Relaxed structures from a DFT study of H on O's site in HfZrO4 (P-1)

They can include metastable forms and reference structures, such as a clean host or a free molecule. Learned potentials proposed many of the starting structures, and made any amorphous part.

A periodic cell (HHf12O47Zr12, charge +1), relaxed in r2SCAN:
72
Lattice="-6.0065 5.1987 -5.2178 -6.0416 -5.2094 -5.2139 -3.3502 0.0228 10.493" pbc="T T T"
O -8.539 -0.85 -7.055
Zr -10.281 0.181 -6.68
Hf -7.387 -2.402 -6.311
Hf -7.359 2.804 -6.316
O -9.089 1.733 -6.061
O -10.924 -1.28 -5.303
O -6.298 -3.923 -5.105
O -11.398 1.27 -5.082
O -6.252 1.272 -5.11
O -8.119 -1.727 -4.424
O -8.1 3.448 -4.414
Hf -9.835 -2.818 -4.104
Hf -9.831 2.396 -4.121
Zr -12.056 -0.226 -3.655
Zr -6.939 -0.202 -3.691
O -8.663 0.881 -3.417
O -10.465 -1.358 -2.688
O -5.349 -1.329 -2.72
O -5.292 3.871 -2.721
O -5.717 -3.837 -2.528
O -10.959 1.361 -2.455
O -5.828 1.375 -2.49
O -12.781 -0.887 -1.755
O -7.645 -0.877 -1.777
O -2.505 -0.857 -1.78
O -7.611 4.333 -1.785
Zr -14.51 0.218 -1.455
Zr -9.369 0.226 -1.491
Zr -4.242 0.23 -1.511
Hf -6.463 -2.381 -1.067
Hf -6.463 2.814 -1.065
O -8.166 -3.481 -0.774
O -8.183 1.747 -0.775
O -3.061 1.764 -0.809
O -10.011 -1.284 -0.071
O -4.9 -1.276 -0.104
O -5.365 1.281 0.14
O -10.503 1.265 0.166
O -12.37 -1.663 0.85
O -7.215 -1.733 0.823
O -7.21 3.473 0.829
Hf -8.921 -2.831 1.117
Hf -8.927 2.402 1.127
Zr -6.026 -0.219 1.549
Zr -0.902 -0.232 1.513
Zr -11.066 -0.256 1.555
O -7.758 0.885 1.843
O -2.61 0.891 1.81
O -7.761 -4.31 1.862
H -12.849 0.882 1.875
O -9.567 -1.357 2.542
O -4.442 -1.351 2.518
O -9.561 3.853 2.542
O -10.082 -3.84 2.775
O -10.076 1.354 2.766
O -4.927 1.36 2.757
O -6.757 -0.891 3.485
Zr -3.347 0.225 3.729
Zr -8.46 0.253 3.756
Hf -5.579 -2.397 4.185
Hf -5.555 2.829 4.168
O -7.27 1.756 4.472
O -7.277 -3.512 4.55
O -4.025 -1.277 5.141
O -9.129 -1.279 5.166
O -9.133 3.938 5.16
O -4.463 1.29 5.372
O -6.325 -1.787 6.129
Hf -8.113 -2.724 6.332
Hf -8.034 2.417 6.36
Zr -5.141 -0.205 6.789
O -6.866 0.9 7.055

A periodic cell (HHf12O47Zr12, charge -1), relaxed in r2SCAN:
72
Lattice="-6.0065 5.1987 -5.2178 -6.0416 -5.2094 -5.2139 -3.3502 0.0228 10.493" pbc="T T T"
O -8.564 -0.832 -7.086
Zr -10.29 0.201 -6.763
Hf -7.38 -2.391 -6.332
Hf -7.362 2.804 -6.288
O -9.048 1.708 -5.967
O -10.941 -1.262 -5.31
O -6.402 -3.879 -5.181
O -6.26 1.241 -5.104
O -11.404 1.296 -5.074
O -8.145 -1.701 -4.455
O -8.075 3.474 -4.399
Hf -9.828 -2.821 -4.123
Hf -9.784 2.382 -4.115
Zr -12.055 -0.211 -3.668
Zr -6.912 -0.248 -3.694
O -8.635 0.879 -3.379
O -10.469 -1.359 -2.702
O -5.354 -1.372 -2.719
O -5.315 3.759 -2.68
O -5.838 -3.828 -2.466
O -5.84 1.316 -2.475
O -10.95 1.357 -2.454
O -7.666 -0.904 -1.781
O -2.515 -0.884 -1.798
O -7.595 4.337 -1.769
O -12.768 -0.879 -1.741
Zr -9.371 0.218 -1.484
Zr -4.242 0.21 -1.516
Zr -14.507 0.217 -1.413
Hf -6.454 -2.379 -1.053
Hf -6.458 2.808 -1.062
O -8.179 -3.469 -0.756
O -8.182 1.735 -0.765
O -3.084 1.776 -0.838
O -10.049 -1.275 -0.077
O -4.894 -1.272 -0.091
O -5.366 1.279 0.136
O -10.511 1.296 0.159
O -12.366 -1.758 0.843
O -7.237 -1.715 0.831
O -7.208 3.468 0.846
Hf -8.945 -2.826 1.121
Hf -8.929 2.396 1.135
Zr -11.183 -0.203 1.544
Zr -6.025 -0.22 1.549
Zr -0.78 -0.19 1.508
O -7.755 0.882 1.833
O -2.589 0.923 1.81
O -7.763 -4.299 1.869
H -12.67 1.224 2.073
O -9.606 -1.336 2.523
O -4.434 -1.347 2.523
O -9.558 3.86 2.544
O -4.928 1.356 2.746
O -10.09 -3.832 2.751
O -10.054 1.369 2.777
O -6.764 -0.891 3.448
Zr -8.488 0.222 3.75
Zr -3.31 0.23 3.703
Hf -5.572 -2.37 4.183
Hf -5.569 2.812 4.166
O -7.269 -3.473 4.498
O -7.277 1.721 4.455
O -3.991 -1.271 5.135
O -9.131 -1.289 5.155
O -9.111 3.874 5.151
O -4.464 1.279 5.354
O -6.322 -1.738 6.069
Hf -8.073 -2.885 6.337
Hf -8.041 2.375 6.355
Zr -5.135 -0.224 6.772
O -6.872 0.871 7.061

A periodic cell (HHf12O47Zr12, charge -3), relaxed in r2SCAN:
72
Lattice="-6.0065 5.1987 -5.2178 -6.0416 -5.2094 -5.2139 -3.3502 0.0228 10.493" pbc="T T T"
O -8.547 -0.833 -7.094
Zr -10.292 0.22 -6.821
Hf -7.362 -2.377 -6.343
Hf -7.359 2.813 -6.301
O -9.036 1.71 -5.97
O -10.951 -1.253 -5.315
O -6.438 -3.867 -5.188
O -11.407 1.306 -5.093
O -6.275 1.256 -5.096
O -8.162 -1.688 -4.455
O -8.082 3.483 -4.404
Hf -9.838 -2.805 -4.13
Hf -9.78 2.387 -4.13
Zr -12.068 -0.197 -3.681
Zr -6.914 -0.24 -3.698
O -8.641 0.894 -3.375
O -5.358 -1.362 -2.704
O -10.483 -1.345 -2.718
O -5.3 3.755 -2.676
O -5.902 -3.799 -2.474
O -5.845 1.321 -2.468
O -10.977 1.368 -2.478
O -7.679 -0.899 -1.788
O -2.518 -0.862 -1.79
O -7.595 4.344 -1.77
O -12.764 -0.845 -1.746
Zr -9.396 0.23 -1.477
Zr -4.247 0.222 -1.511
Zr -14.516 0.232 -1.403
Hf -6.46 2.817 -1.064
Hf -6.47 -2.362 -1.044
O -3.098 1.796 -0.853
O -8.188 -3.472 -0.761
O -8.173 1.747 -0.771
O -10.013 -1.294 -0.104
O -4.897 -1.261 -0.091
O -10.513 1.288 0.128
O -5.372 1.284 0.138
O -12.396 -1.736 0.821
O -7.249 -1.707 0.829
O -7.21 3.461 0.855
Hf -8.981 -2.817 1.128
Hf -8.953 2.397 1.128
Zr -0.757 -0.176 1.505
Zr -11.056 -0.268 1.592
Zr -6.038 -0.22 1.575
O -7.792 0.869 1.812
O -2.607 0.931 1.801
O -7.78 -4.307 1.856
H -12.731 1.179 2.055
O -4.405 -1.349 2.519
O -9.564 3.879 2.531
O -9.42 -1.39 2.61
O -10.122 1.428 2.734
O -4.938 1.382 2.738
O -10.105 -3.861 2.756
O -6.711 -0.836 3.483
Zr -8.542 0.236 3.726
Zr -3.325 0.243 3.69
Hf -5.578 -2.367 4.181
Hf -5.593 2.828 4.172
O -7.283 1.753 4.444
O -7.289 -3.439 4.485
O -3.991 -1.265 5.133
O -9.126 3.878 5.13
O -9.129 -1.286 5.204
O -4.492 1.279 5.347
O -6.307 -1.771 6.098
Hf -8.091 -2.897 6.342
Hf -8.028 2.39 6.333
Zr -5.147 -0.22 6.765
O -6.894 0.854 7.046

A periodic cell (HHf12O47Zr12, atomic moments summing to 0.7 μB), relaxed in r2SCAN:
72
Lattice="-6.0065 5.1987 -5.2178 -6.0416 -5.2094 -5.2139 -3.3502 0.0228 10.493" pbc="T T T"
O -8.526 -0.852 -7.036
Zr -10.262 0.182 -6.696
Hf -7.37 -2.393 -6.312
Hf -7.347 2.807 -6.309
O -9.081 1.741 -6.046
O -10.925 -1.28 -5.311
O -6.295 -3.926 -5.108
O -11.405 1.274 -5.094
O -6.264 1.269 -5.106
O -8.117 -1.728 -4.415
O -8.096 3.453 -4.403
Hf -9.831 -2.818 -4.108
Hf -9.827 2.387 -4.122
Zr -12.061 -0.224 -3.668
Zr -6.935 -0.205 -3.688
O -8.664 0.877 -3.409
O -10.472 -1.356 -2.702
O -5.346 -1.335 -2.713
O -5.296 3.86 -2.728
O -5.726 -3.837 -2.522
O -10.972 1.36 -2.471
O -5.827 1.367 -2.481
O -12.782 -0.878 -1.766
O -7.647 -0.874 -1.773
O -2.503 -0.86 -1.778
O -7.602 4.342 -1.775
Zr -14.508 0.221 -1.463
Zr -9.382 0.222 -1.476
Zr -4.239 0.229 -1.504
Hf -6.465 -2.377 -1.062
Hf -6.464 2.811 -1.063
O -8.175 -3.472 -0.779
O -8.179 1.75 -0.781
O -3.054 1.764 -0.807
O -10.029 -1.289 -0.087
O -4.898 -1.276 -0.097
O -10.515 1.29 0.139
O -5.36 1.283 0.14
O -12.387 -1.702 0.83
O -7.219 -1.735 0.822
O -7.206 3.461 0.837
Hf -8.941 -2.813 1.12
Hf -8.935 2.386 1.125
Zr -0.894 -0.234 1.513
Zr -11.097 -0.237 1.573
Zr -6.028 -0.22 1.558
O -7.773 -4.308 1.849
O -7.767 0.866 1.824
O -2.607 0.893 1.812
H -12.858 0.921 1.9
O -4.421 -1.356 2.52
O -9.561 3.864 2.538
O -9.522 -1.364 2.571
O -10.085 -3.843 2.777
O -10.078 1.389 2.769
O -4.923 1.36 2.756
O -6.739 -0.885 3.48
Zr -8.488 0.238 3.737
Zr -3.347 0.227 3.732
Hf -5.572 -2.394 4.184
Hf -5.573 2.828 4.172
O -7.279 -3.513 4.544
O -7.277 1.744 4.459
O -4.018 -1.272 5.143
O -9.119 -1.288 5.189
O -9.124 3.939 5.156
O -4.468 1.288 5.371
O -6.325 -1.774 6.12
Hf -8.096 -2.743 6.339
Hf -8.023 2.406 6.345
Zr -5.14 -0.206 6.786
O -6.867 0.888 7.066

A periodic cell (HHf12O47Zr12, charge +1), relaxed in r2SCAN:
72
Lattice="-6.0065 5.1987 -5.2178 -6.0416 -5.2094 -5.2139 -3.3502 0.0228 10.493" pbc="T T T"
O -8.521 -0.885 -6.985
Zr -10.247 0.216 -6.722
Hf -7.336 -2.39 -6.281
Hf -7.34 2.797 -6.306
O -9.057 1.723 -6.004
O -10.911 -1.281 -5.302
O -6.264 -3.95 -5.108
O -11.392 1.267 -5.072
O -6.257 1.281 -5.098
O -8.099 -1.737 -4.389
O -8.104 3.473 -4.411
Hf -9.83 -2.803 -4.082
Hf -9.821 2.389 -4.125
Zr -12.046 -0.233 -3.657
Zr -6.947 -0.188 -3.708
O -8.641 0.881 -3.411
H -5.297 -1.299 -2.768
O -10.442 -1.351 -2.673
O -5.322 3.856 -2.712
O -5.791 -3.723 -2.496
O -5.799 1.33 -2.471
O -10.929 1.352 -2.456
O -7.553 -0.88 -1.791
O -2.53 -0.905 -1.801
O -7.613 4.337 -1.768
O -12.766 -0.888 -1.744
Zr -14.507 0.196 -1.473
Zr -9.354 0.216 -1.472
Zr -4.184 0.275 -1.467
Hf -6.447 2.818 -1.056
Hf -6.522 -2.431 -0.995
O -8.158 1.728 -0.772
O -3.017 1.749 -0.77
O -8.209 -3.482 -0.737
O -4.919 -1.283 -0.166
O -10.004 -1.283 -0.058
O -10.484 1.27 0.156
O -5.345 1.293 0.156
O -7.199 3.464 0.833
O -7.225 -1.755 0.874
O -12.334 -1.746 0.874
Hf -8.92 2.388 1.127
Hf -8.962 -2.829 1.164
Zr -6.032 -0.21 1.543
Zr -0.909 -0.227 1.524
Zr -11.136 -0.223 1.58
O -7.768 -4.332 1.844
O -12.876 0.856 1.842
O -7.75 0.88 1.841
O -2.611 0.894 1.828
O -4.441 -1.347 2.496
O -9.561 3.853 2.539
O -9.558 -1.358 2.582
O -10.089 -3.845 2.786
O -10.052 1.361 2.779
O -4.927 1.365 2.765
O -6.734 -0.868 3.476
Zr -3.357 0.216 3.733
Zr -8.459 0.235 3.766
Hf -5.564 -2.386 4.16
Hf -5.551 2.819 4.187
O -7.287 -3.477 4.463
O -7.275 1.751 4.477
O -4.01 -1.286 5.133
O -9.116 -1.262 5.224
O -9.122 3.926 5.161
O -4.478 1.276 5.383
O -6.338 -1.733 6.069
Hf -8.012 -2.854 6.304
Hf -8.025 2.412 6.366
Zr -5.142 -0.217 6.781
O -6.87 0.881 7.081

A periodic cell (HHf12O47Zr12, charge -1), relaxed in r2SCAN:
72
Lattice="-6.0065 5.1987 -5.2178 -6.0416 -5.2094 -5.2139 -3.3502 0.0228 10.493" pbc="T T T"
O -8.542 -0.872 -7.019
Zr -10.262 0.3 -6.755
Hf -7.372 -2.389 -6.304
Hf -7.325 2.81 -6.28
O -8.969 1.671 -5.935
O -10.935 -1.245 -5.324
O -6.306 -3.918 -5.122
O -11.376 1.313 -5.1
O -6.232 1.293 -5.103
O -8.145 -1.734 -4.427
O -8.102 3.461 -4.402
Hf -9.855 -2.804 -4.124
Hf -4.75 -2.76 -4.053
Hf -9.815 2.395 -4.104
Zr -12.045 -0.199 -3.682
Zr -6.944 -0.236 -3.707
O -8.669 0.918 -3.345
O -10.472 -1.345 -2.706
O -5.332 3.829 -2.722
O -5.989 -3.913 -2.536
O -5.812 1.337 -2.48
O -10.989 1.363 -2.449
H -4.515 -2.231 -2.195
O -7.656 -0.882 -1.777
O -2.442 -0.834 -1.757
O -7.648 4.309 -1.787
O -12.771 -0.856 -1.748
Zr -9.356 0.244 -1.477
Zr -4.216 0.199 -1.51
Zr -14.5 0.26 -1.456
Hf -6.411 -2.361 -1.151
Hf -6.438 2.829 -1.076
O -8.182 -3.455 -0.794
O -8.162 1.744 -0.755
O -3.081 1.775 -0.842
O -10.041 -1.264 -0.072
O -4.896 -1.236 -0.088
O -5.374 1.301 0.138
O -10.499 1.297 0.165
O -7.217 -1.705 0.809
O -7.203 3.49 0.83
O -12.341 -1.757 0.871
Hf -8.919 -2.789 1.093
Hf -8.919 2.406 1.126
Zr -6.031 -0.21 1.538
Zr -0.899 -0.213 1.505
Zr -11.176 -0.21 1.573
O -7.768 -4.296 1.835
O -12.93 0.853 1.823
O -7.757 0.901 1.845
O -2.671 0.865 1.773
O -4.46 -1.347 2.524
O -9.533 3.866 2.533
O -9.569 -1.338 2.55
O -10.084 -3.82 2.761
O -10.067 1.375 2.776
O -4.942 1.38 2.758
O -6.759 -0.86 3.471
Zr -3.336 0.245 3.72
Zr -8.479 0.246 3.758
Hf -5.605 -2.375 4.194
Hf -5.565 2.839 4.168
O -7.32 -3.431 4.484
O -7.278 1.762 4.456
O -4.017 -1.261 5.143
O -9.137 -1.245 5.196
O -9.103 3.954 5.165
O -4.464 1.296 5.365
O -6.337 -1.717 6.109
Hf -8.034 2.396 6.373
Zr -5.113 -0.199 6.779
O -6.885 0.843 7.047

A periodic cell (HHf12O47Zr12, charge -3), relaxed in r2SCAN:
72
Lattice="-6.0065 5.1987 -5.2178 -6.0416 -5.2094 -5.2139 -3.3502 0.0228 10.493" pbc="T T T"
O -8.525 -0.841 -7.036
Zr -10.258 0.3 -6.754
Hf -7.401 -2.371 -6.283
Hf -7.316 2.801 -6.277
O -8.954 1.675 -5.932
O -10.954 -1.25 -5.331
O -6.341 -3.918 -5.117
O -11.357 1.292 -5.095
O -6.205 1.298 -5.126
O -8.184 -1.727 -4.455
O -8.08 3.44 -4.39
Hf -9.829 -2.803 -4.167
Hf -9.802 2.374 -4.096
Hf -4.811 -2.742 -4.009
Zr -12.039 -0.199 -3.682
Zr -6.816 -0.287 -3.585
O -8.686 0.888 -3.349
O -10.48 -1.354 -2.712
O -5.292 3.852 -2.727
O -5.969 -4.014 -2.492
O -11.018 1.377 -2.45
O -5.878 1.438 -2.513
H -4.512 -2.291 -2.126
O -7.654 4.299 -1.791
O -7.654 -0.866 -1.73
O -12.774 -0.85 -1.748
O -2.434 -0.834 -1.749
Zr -9.347 0.245 -1.51
Zr -4.271 0.153 -1.529
Zr -14.51 0.279 -1.455
Hf -6.38 -2.374 -1.216
Hf -6.432 2.831 -1.086
O -3.109 1.837 -0.886
O -8.189 -3.45 -0.808
O -8.158 1.749 -0.742
O -10.044 -1.267 -0.083
O -4.881 -1.272 -0.071
O -5.392 1.276 0.125
O -10.501 1.304 0.16
O -7.23 -1.695 0.824
O -7.214 3.502 0.839
O -12.343 -1.748 0.858
Hf -8.917 -2.776 1.087
Hf -8.916 2.401 1.124
Zr -6.028 -0.226 1.53
Zr -0.886 -0.22 1.504
Zr -11.189 -0.201 1.564
O -7.774 -4.297 1.824
O -12.919 0.873 1.828
O -2.667 0.851 1.761
O -7.748 0.911 1.851
O -4.451 -1.352 2.531
O -9.569 -1.324 2.534
O -9.519 3.863 2.54
O -10.08 -3.807 2.762
O -10.067 1.381 2.765
O -4.938 1.372 2.758
O -6.754 -0.856 3.474
Zr -3.338 0.251 3.715
Zr -8.494 0.244 3.772
Hf -5.622 -2.371 4.209
Hf -5.562 2.838 4.158
O -7.333 -3.431 4.47
O -7.258 1.757 4.454
O -4.022 -1.254 5.145
O -9.112 -1.244 5.182
O -9.095 3.962 5.164
O -4.466 1.299 5.363
O -6.357 -1.702 6.114
Hf -8.04 2.393 6.379
Zr -5.123 -0.199 6.796
O -6.876 0.86 7.041

A periodic cell (HHf12O47Zr12, charge -2, atomic moments summing to 0.7 μB), relaxed in r2SCAN:
72
Lattice="-6.0065 5.1987 -5.2178 -6.0416 -5.2094 -5.2139 -3.3502 0.0228 10.493" pbc="T T T"
O -8.539 -0.86 -7.035
Zr -10.26 0.302 -6.756
Hf -7.391 -2.378 -6.295
Hf -7.321 2.805 -6.279
O -8.96 1.669 -5.931
O -10.948 -1.245 -5.331
O -6.325 -3.917 -5.117
O -11.363 1.3 -5.093
O -6.212 1.295 -5.116
O -8.172 -1.726 -4.45
O -8.089 3.449 -4.396
Hf -9.84 -2.804 -4.152
Hf -9.804 2.379 -4.097
Hf -4.783 -2.753 -4.03
Zr -12.042 -0.2 -3.679
Zr -6.867 -0.264 -3.639
O -8.676 0.901 -3.342
O -10.475 -1.349 -2.71
O -5.315 3.847 -2.728
O -5.982 -3.973 -2.505
O -5.839 1.405 -2.489
O -11.001 1.368 -2.446
H -4.509 -2.281 -2.139
O -2.443 -0.837 -1.756
O -7.657 4.303 -1.79
O -12.772 -0.852 -1.748
O -7.638 -0.87 -1.743
Zr -9.347 0.246 -1.494
Zr -4.253 0.172 -1.528
Zr -14.505 0.272 -1.454
Hf -6.395 -2.379 -1.173
Hf -6.437 2.837 -1.082
O -3.098 1.804 -0.869
O -8.188 -3.453 -0.801
O -8.163 1.751 -0.75
O -10.04 -1.265 -0.081
O -4.893 -1.255 -0.083
O -5.387 1.287 0.129
O -10.499 1.3 0.161
O -7.221 -1.706 0.818
O -7.208 3.495 0.838
O -12.343 -1.747 0.858
Hf -8.918 -2.783 1.092
Hf -8.919 2.405 1.126
Zr -6.029 -0.219 1.533
Zr -0.894 -0.215 1.503
Zr -11.181 -0.205 1.566
O -7.77 -4.297 1.829
O -12.923 0.865 1.826
O -7.755 0.902 1.844
O -2.67 0.859 1.767
O -4.456 -1.352 2.527
O -9.571 -1.33 2.54
O -9.527 3.865 2.536
O -10.08 -3.815 2.763
O -10.067 1.378 2.771
O -4.942 1.375 2.756
O -6.756 -0.857 3.472
Zr -3.341 0.248 3.715
Zr -8.486 0.245 3.765
Hf -5.614 -2.374 4.202
Hf -5.562 2.84 4.16
O -7.327 -3.43 4.478
O -7.268 1.761 4.452
O -4.022 -1.256 5.144
O -9.125 -1.247 5.186
O -9.102 3.96 5.161
O -4.465 1.299 5.363
O -6.348 -1.709 6.113
Hf -8.037 2.399 6.375
Zr -5.119 -0.198 6.788
O -6.872 0.864 7.041

A periodic cell (HHf12O47Zr12, atomic moments summing to 0.7 μB), relaxed in r2SCAN:
72
Lattice="-6.0065 5.1987 -5.2178 -6.0416 -5.2094 -5.2139 -3.3502 0.0228 10.493" pbc="T T T"
O -8.522 -0.888 -7.018
Zr -10.239 0.212 -6.715
Hf -7.351 -2.382 -6.281
Hf -7.33 2.791 -6.292
O -9.048 1.721 -5.998
O -10.929 -1.284 -5.308
O -6.286 -3.943 -5.099
O -11.385 1.264 -5.07
O -6.237 1.275 -5.109
O -8.152 -1.724 -4.436
O -8.092 3.464 -4.397
Hf -9.822 -2.802 -4.104
Hf -9.802 2.36 -4.11
Zr -12.047 -0.228 -3.661
Zr -6.87 -0.269 -3.647
O -8.653 0.855 -3.395
O -10.451 -1.356 -2.678
H -5.232 -1.296 -2.724
O -5.319 3.85 -2.717
O -5.779 -3.803 -2.469
O -5.794 1.36 -2.457
O -10.954 1.357 -2.449
O -2.517 -0.903 -1.793
O -7.615 4.342 -1.765
O -12.767 -0.879 -1.743
O -7.546 -0.838 -1.724
Zr -14.506 0.211 -1.464
Zr -9.348 0.224 -1.486
Zr -4.2 0.26 -1.47
Hf -6.447 2.822 -1.059
Hf -6.508 -2.429 -1.041
O -8.206 -3.471 -0.757
O -8.166 1.749 -0.77
O -3.029 1.751 -0.795
O -4.915 -1.296 -0.168
O -10.011 -1.282 -0.066
O -10.489 1.278 0.152
O -5.352 1.283 0.153
O -7.203 3.468 0.843
O -7.22 -1.759 0.867
O -12.343 -1.741 0.863
Hf -8.919 2.387 1.125
Hf -8.953 -2.819 1.152
Zr -6.034 -0.223 1.533
Zr -0.899 -0.227 1.529
Zr -11.154 -0.216 1.566
O -7.773 -4.33 1.842
O -12.882 0.875 1.845
O -7.751 0.88 1.836
O -2.612 0.89 1.824
O -4.438 -1.351 2.495
O -9.555 3.852 2.541
O -9.563 -1.351 2.563
O -10.084 -3.841 2.787
O -10.057 1.362 2.775
O -4.928 1.36 2.766
O -6.734 -0.868 3.468
Zr -3.36 0.219 3.73
Zr -8.467 0.236 3.767
Hf -5.582 -2.383 4.173
Hf -5.552 2.821 4.183
O -7.311 -3.461 4.474
O -7.265 1.745 4.47
O -4.015 -1.281 5.134
O -9.1 -1.268 5.185
O -9.117 3.936 5.163
O -4.471 1.279 5.38
O -6.345 -1.724 6.076
Hf -8.063 -2.817 6.335
Hf -8.03 2.398 6.365
Zr -5.141 -0.217 6.784
O -6.857 0.889 7.079

A periodic cell (HHf12O47Zr12, charge +1), relaxed in r2SCAN:
72
Lattice="-6.0065 5.1987 -5.2178 -6.0416 -5.2094 -5.2139 -3.3502 0.0228 10.493" pbc="T T T"
O -8.513 -0.865 -6.986
Zr -10.252 0.217 -6.718
Hf -7.34 -2.382 -6.285
Hf -7.349 2.819 -6.304
O -9.075 1.756 -5.995
O -10.931 -1.278 -5.302
O -6.262 -3.92 -5.094
O -11.367 1.328 -5.07
O -6.263 1.284 -5.093
O -8.098 -1.742 -4.377
O -8.116 3.483 -4.411
Hf -9.822 -2.808 -4.107
Hf -9.759 2.328 -4.067
Zr -12.046 -0.219 -3.656
Zr -6.887 -0.232 -3.666
O -8.622 0.862 -3.383
O -10.454 -1.353 -2.682
O -5.313 3.86 -2.712
O -5.305 -1.364 -2.643
O -5.848 -3.858 -2.478
O -5.816 1.375 -2.491
O -10.932 1.349 -2.439
O -12.77 -0.866 -1.751
O -7.625 -0.876 -1.755
O -2.519 -0.87 -1.792
O -7.634 4.321 -1.778
Zr -4.197 0.282 -1.56
Zr -14.498 0.241 -1.462
Zr -9.366 0.214 -1.454
Hf -6.508 -2.428 -1.078
Hf -6.462 2.826 -1.063
O -8.196 -3.46 -0.78
O -8.166 1.737 -0.761
O -3.029 1.776 -0.799
O -10.012 -1.274 -0.054
H -4.905 -1.284 -0.113
O -5.329 1.203 0.117
O -10.494 1.289 0.169
O -7.151 -1.734 0.816
O -7.197 3.468 0.837
O -12.35 -1.711 0.858
Hf -8.932 -2.798 1.141
Hf -8.933 2.412 1.128
Zr -0.89 -0.209 1.524
Zr -11.151 -0.203 1.582
Zr -6.07 -0.175 1.593
O -7.756 -4.3 1.837
O -2.619 0.892 1.814
O -12.88 0.897 1.869
O -7.767 0.904 1.855
O -4.462 -1.346 2.447
O -9.562 3.879 2.532
O -9.549 -1.335 2.56
O -10.07 -3.819 2.778
O -10.063 1.384 2.786
O -4.936 1.374 2.758
O -6.746 -0.847 3.492
Zr -3.354 0.226 3.715
Zr -8.49 0.255 3.782
Hf -5.586 -2.382 4.171
Hf -5.557 2.836 4.18
O -7.295 -3.445 4.478
O -7.278 1.765 4.472
O -4.009 -1.269 5.116
O -9.121 -1.249 5.2
O -9.128 3.948 5.159
O -4.452 1.298 5.377
O -6.32 -1.717 6.079
Hf -8.035 -2.795 6.379
Hf -8.04 2.44 6.353
Zr -5.121 -0.2 6.771
O -6.852 0.926 7.069

A periodic cell (HHf12O47Zr12, charge -1), relaxed in r2SCAN:
72
Lattice="-6.0065 5.1987 -5.2178 -6.0416 -5.2094 -5.2139 -3.3502 0.0228 10.493" pbc="T T T"
O -8.527 -0.862 -7.001
Zr -10.262 0.233 -6.709
Hf -7.389 -2.397 -6.29
Hf -7.32 2.803 -6.303
O -9.077 1.777 -6.019
O -10.946 -1.24 -5.318
O -6.278 -3.934 -5.099
O -11.374 1.333 -5.076
O -6.251 1.258 -5.117
O -8.131 -1.734 -4.413
O -8.03 3.416 -4.364
Hf -9.776 2.386 -4.101
Zr -12.045 -0.223 -3.682
Zr -6.915 -0.232 -3.699
O -8.677 0.849 -3.432
O -10.483 -1.383 -2.71
O -5.344 -1.385 -2.685
O -5.302 3.835 -2.714
O -5.821 -3.865 -2.476
O -10.965 1.334 -2.451
O -5.863 1.344 -2.496
O -12.776 -0.889 -1.761
O -7.689 -0.895 -1.809
O -2.517 -0.897 -1.758
O -7.631 4.342 -1.776
Zr -14.503 0.221 -1.462
Zr -9.392 0.214 -1.487
Zr -4.301 0.147 -1.412
Hf -6.51 -2.364 -1.073
Hf -6.464 2.819 -1.084
O -8.218 1.763 -0.812
O -3.073 1.766 -0.802
O -8.216 -3.489 -0.728
O -10.041 -1.282 -0.085
O -5.487 1.386 0.097
O -10.507 1.274 0.161
H -4.066 -0.407 0.449
O -7.231 -1.744 0.823
O -7.237 3.503 0.818
O -12.357 -1.74 0.854
Hf -8.938 -2.823 1.132
Hf -3.793 2.327 1.077
Hf -8.92 2.386 1.116
Zr -5.949 -0.242 1.437
Zr -0.881 -0.216 1.541
Zr -11.166 -0.221 1.562
O -7.748 0.884 1.804
O -7.768 -4.313 1.853
O -12.884 0.887 1.853
O -2.528 0.955 1.885
O -9.587 -1.352 2.538
O -4.436 -1.401 2.53
O -9.568 3.854 2.542
O -4.911 1.335 2.74
O -10.087 -3.844 2.789
O -10.058 1.365 2.771
O -6.749 -0.902 3.428
Zr -8.444 0.215 3.711
Zr -3.35 0.225 3.742
Hf -5.588 -2.379 4.168
Hf -5.56 2.808 4.159
O -7.301 -3.472 4.476
O -7.276 1.734 4.458
O -4.034 -1.268 5.145
O -9.139 -1.273 5.168
O -9.102 3.936 5.154
O -4.501 1.289 5.382
O -6.348 -1.727 6.074
Hf -8.058 -2.811 6.363
Hf -8.034 2.375 6.37
Zr -5.172 -0.205 6.804
O -6.888 0.877 7.086

A periodic cell (HHf12O47Zr12, charge -3), relaxed in r2SCAN:
72
Lattice="-6.0065 5.1987 -5.2178 -6.0416 -5.2094 -5.2139 -3.3502 0.0228 10.493" pbc="T T T"
O -8.527 -0.862 -7.006
Zr -10.273 0.243 -6.705
Hf -7.403 -2.404 -6.293
Hf -7.324 2.799 -6.295
O -9.083 1.779 -6.028
O -10.916 -1.246 -5.322
O -6.272 -3.94 -5.099
O -11.422 1.252 -5.095
O -6.25 1.252 -5.129
O -8.114 -1.753 -4.421
O -8.024 3.404 -4.347
Hf -9.821 -2.867 -4.125
Hf -9.833 2.439 -4.111
Zr -12.04 -0.221 -3.695
Zr -6.935 -0.228 -3.683
O -8.723 0.804 -3.479
O -10.501 -1.367 -2.721
O -5.336 -1.388 -2.693
O -5.286 3.824 -2.715
O -5.8 -3.86 -2.489
O -5.925 1.348 -2.513
O -10.991 1.369 -2.472
O -7.735 -0.897 -1.835
O -2.501 -0.903 -1.751
O -12.778 -0.885 -1.747
O -7.587 4.371 -1.749
Zr -14.5 0.226 -1.463
Zr -9.381 0.215 -1.528
Zr -4.363 0.116 -1.369
Hf -6.444 2.808 -1.083
Hf -6.428 -2.294 -0.983
O -3.047 1.747 -0.782
O -8.211 1.778 -0.82
O -8.227 -3.466 -0.738
O -10.059 -1.28 -0.095
O -5.438 1.466 0.139
O -10.503 1.274 0.156
H -4.063 -0.417 0.498
O -7.274 -1.738 0.832
O -7.23 3.498 0.826
O -12.363 -1.751 0.859
Hf -8.933 -2.823 1.103
Hf -8.914 2.375 1.113
Zr -5.893 -0.259 1.353
Zr -11.164 -0.223 1.554
Zr -0.874 -0.216 1.554
O -12.876 0.886 1.843
O -7.766 0.868 1.788
O -7.775 -4.321 1.854
O -2.525 0.936 1.876
O -9.595 -1.355 2.528
O -9.553 3.842 2.549
O -4.368 -1.373 2.577
O -4.881 1.366 2.749
O -10.091 -3.849 2.789
O -10.069 1.361 2.767
O -6.756 -0.925 3.435
Zr -8.432 0.199 3.688
Zr -3.342 0.24 3.75
Hf -5.578 -2.362 4.164
Hf -5.558 2.806 4.152
O -7.282 1.737 4.443
O -7.294 -3.476 4.478
O -9.138 -1.28 5.157
O -4.03 -1.26 5.17
O -9.1 3.94 5.161
O -4.525 1.282 5.385
O -6.347 -1.732 6.082
Hf -8.07 -2.806 6.375
Hf -8.043 2.358 6.372
Zr -5.184 -0.209 6.832
O -6.911 0.866 7.067
